Relaxed structures: P42/nmc ZrO2(101) on I41/a CaZnF4(112)

2 cells of ZrO2(101) on 1 of CaZnF4(112), with [10-1] along [11-1]; the film is strained by +4.4% and +3.0% in the plane and −3.3% along its normal. The learned potential PET-MAD placed the film on the substrate, for up to three pairs of terminations. DFT then relaxed up to 6 Å on each side of the interface, with the rest of the substrate held and the rest of the film rigid, and the same atoms of each slab alone.

The interface (12 Ca, 48 F, 56 O, 12 Zn and 28 Zr atoms), relaxed in r2SCAN+rVV10:
156
Lattice="6.5987 0 0 0 7.4097 0 0 0 51.2" pbc="T T F"
F 4.355 2.463 6.863
F 4.391 5.483 7.316
F 0.602 4.019 7.622
F 0.541 7.206 7.634
Ca 6.094 1.92 8.04
Ca 3.011 3.796 7.979
Zn 6.122 5.577 8.051
F 1.878 1.848 8.337
Zn 2.54 0.089 8.526
F 4.433 0.435 8.881
F 2.299 5.695 9.031
F 4.916 3.531 9.283
F 6.228 5.888 9.99
F 6.477 1.526 10.297
F 2.41 3.479 10.473
F 2.487 0.287 10.736
Ca 4.901 0.019 11.121
Zn 1.511 1.948 11.181
Zn 4.795 3.728 11.182
Ca 1.563 5.532 11.191
F 3.909 5.397 11.551
F 0.015 3.922 11.923
F 4.279 2.055 11.989
F 0.27 7.131 12.333
F 1.666 2.131 13.084
F 1.917 5.279 13.454
F 4.328 7.186 13.45
F 4.64 3.929 13.911
Zn 0.358 0 14.241
Ca 3.658 1.852 14.241
Ca 0.358 3.705 14.241
Zn 3.658 5.557 14.241
F 5.975 1.629 14.571
F 2.099 0.278 15.028
F 6.287 5.781 15.032
F 2.35 3.426 15.399
F 3.746 5.835 16.149
F 3.997 1.574 16.52
F 6.408 3.481 16.516
F 0.122 0.224 16.977
Ca 2.438 0 17.307
Zn 5.738 1.852 17.307
Zn 2.438 3.705 17.307
Ca 5.738 5.557 17.307
F 1.456 5.333 17.637
F 1.769 2.076 18.098
F 4.179 3.983 18.094
F 4.43 7.131 18.464
F 5.826 2.131 19.215
F 6.091 5.192 19.565
F 1.902 7.193 19.593
F 2.17 3.912 20.045
Zn 1.215 5.556 20.317
Ca 1.193 1.872 20.378
Ca 4.522 3.666 20.373
Zn 4.435 7.4 20.379
F 3.509 1.643 20.64
F 6.237 0.228 21.053
F 3.817 5.716 21.082
F 6.44 3.384 21.691
F 1.224 5.749 22.241
F 1.555 1.513 22.613
F 3.904 3.451 22.654
F 4.193 0.136 22.895
Ca 3.214 5.501 23.328
Ca 6.536 7.403 23.288
Zn 3.283 1.787 23.472
Zn 6.466 3.669 23.621
F 5.584 5.423 23.871
F 5.71 1.929 24.05
F 1.731 3.833 24.274
F 1.879 7.055 24.438
O 3.352 1.786 25.377
O 3.503 5.264 25.606
O 6.168 3.693 25.815
O 6.137 7.402 25.758
Zr 5.228 1.837 26.287
Zr 5.365 5.562 26.269
Zr 2.139 3.758 26.427
Zr 2.073 0.071 26.464
O 1.235 1.867 26.901
O 1.211 5.586 26.896
O 3.943 0.009 27.224
O 3.932 3.375 27.318
O 5.596 1.701 28.337
O 5.507 5.467 28.3
O 1.707 3.735 28.617
O 1.704 0.005 28.65
Zr 0.857 1.893 29.109
Zr 0.812 5.582 29.121
Zr 4.229 3.693 29.298
Zr 4.236 7.401 29.277
O 3.356 5.532 29.747
O 3.361 1.824 29.764
O 6.129 3.64 30.066
O 6.109 7.272 30.087
O 1.102 1.815 31.169
O 1.102 5.519 31.169
O 3.857 3.657 31.507
O 3.857 7.362 31.507
Zr 2.982 1.806 31.977
Zr 2.982 5.511 31.977
Zr 6.372 3.66 32.126
Zr 6.372 7.365 32.126
O 5.508 1.81 32.603
O 5.508 5.514 32.603
O 1.657 3.659 32.931
O 1.657 7.364 32.931
O 3.236 1.815 34.028
O 3.236 5.519 34.028
O 5.991 3.657 34.366
O 5.991 7.362 34.366
Zr 5.117 1.806 34.836
Zr 5.117 5.511 34.836
Zr 1.908 3.66 34.985
Zr 1.908 7.365 34.985
O 1.044 1.81 35.462
O 1.044 5.514 35.462
O 3.791 3.659 35.79
O 3.791 7.364 35.79
O 5.37 1.815 36.888
O 5.37 5.519 36.888
O 1.527 3.657 37.226
O 1.527 7.362 37.226
Zr 0.652 1.806 37.695
Zr 0.652 5.511 37.695
Zr 4.042 3.66 37.844
Zr 4.042 7.365 37.844
O 3.178 1.81 38.322
O 3.178 5.514 38.322
O 5.925 3.659 38.65
O 5.925 7.364 38.65
O 0.895 1.806 39.748
O 0.895 5.511 39.748
O 3.661 3.661 40.061
O 3.661 7.366 40.061
Zr 2.784 1.809 40.514
Zr 2.784 5.514 40.514
Zr 6.229 3.661 40.724
Zr 6.229 7.366 40.724
O 5.335 1.811 41.203
O 5.335 5.516 41.203
O 1.511 3.655 41.51
O 1.511 7.36 41.51
O 3.086 1.799 42.533
O 3.086 5.504 42.533
O 5.809 3.663 42.892
O 5.809 7.368 42.892
Zr 4.898 1.817 43.332
Zr 4.898 5.522 43.332
Zr 1.824 3.654 43.571
Zr 1.824 7.359 43.571
O 0.946 1.805 44.09
O 0.946 5.51 44.09
O 3.7 3.644 44.308
O 3.7 7.349 44.308

The strained slab of P42/nmc ZrO2(101) alone (56 O and 28 Zr atoms), relaxed in r2SCAN+rVV10:
84
Lattice="6.5987 0 0 0 7.4097 0 0 0 32" pbc="T T F"
O 3.384 2.105 6.597
O 3.384 5.809 6.598
O 6.134 3.654 6.886
O 6.135 7.359 6.886
Zr 5.226 1.829 7.381
Zr 5.226 5.534 7.381
Zr 2.098 3.482 7.603
Zr 2.098 7.187 7.603
O 1.228 1.705 8.048
O 1.228 5.409 8.048
O 3.918 0.145 8.409
O 3.918 3.85 8.409
O 5.534 1.943 9.419
O 5.534 5.648 9.419
O 1.699 3.559 9.754
O 1.699 7.264 9.754
Zr 0.805 1.687 10.227
Zr 0.805 5.392 10.227
Zr 4.213 3.608 10.411
Zr 4.213 7.313 10.411
O 3.347 1.778 10.879
O 3.347 5.482 10.879
O 6.103 0.051 11.192
O 6.103 3.756 11.192
O 1.085 1.816 12.287
O 1.085 5.521 12.287
O 3.839 3.658 12.625
O 3.839 7.363 12.625
Zr 2.965 1.807 13.095
Zr 2.965 5.512 13.095
Zr 6.355 3.661 13.244
Zr 6.355 7.366 13.244
O 5.49 1.811 13.721
O 5.49 5.516 13.721
O 1.639 3.661 14.049
O 1.639 7.366 14.049
O 3.219 1.816 15.147
O 3.219 5.521 15.147
O 5.973 3.658 15.485
O 5.973 7.363 15.485
Zr 5.099 1.807 15.954
Zr 5.099 5.512 15.954
Zr 1.89 3.661 16.103
Zr 1.89 7.366 16.103
O 1.026 1.811 16.581
O 1.026 5.516 16.581
O 3.773 3.661 16.909
O 3.773 7.366 16.909
O 5.353 1.816 18.006
O 5.353 5.521 18.006
O 1.509 3.658 18.344
O 1.509 7.363 18.344
Zr 0.634 1.807 18.814
Zr 0.634 5.512 18.814
Zr 4.024 3.661 18.962
Zr 4.024 7.366 18.962
O 3.16 1.811 19.44
O 3.16 5.516 19.44
O 5.907 3.661 19.768
O 5.907 7.366 19.768
O 0.877 1.807 20.866
O 0.877 5.512 20.866
O 3.643 3.662 21.179
O 3.643 7.367 21.179
Zr 2.766 1.81 21.632
Zr 2.766 5.515 21.632
Zr 6.211 3.663 21.843
Zr 6.211 7.368 21.843
O 5.317 1.812 22.322
O 5.317 5.517 22.322
O 1.493 3.657 22.628
O 1.493 7.362 22.628
O 3.068 1.8 23.651
O 3.068 5.505 23.651
O 5.791 3.665 24.011
O 5.791 7.37 24.011
Zr 4.88 1.819 24.45
Zr 4.88 5.523 24.45
Zr 1.806 3.656 24.689
Zr 1.806 7.361 24.689
O 0.928 1.807 25.209
O 0.928 5.511 25.209
O 3.682 3.646 25.427
O 3.682 7.35 25.427
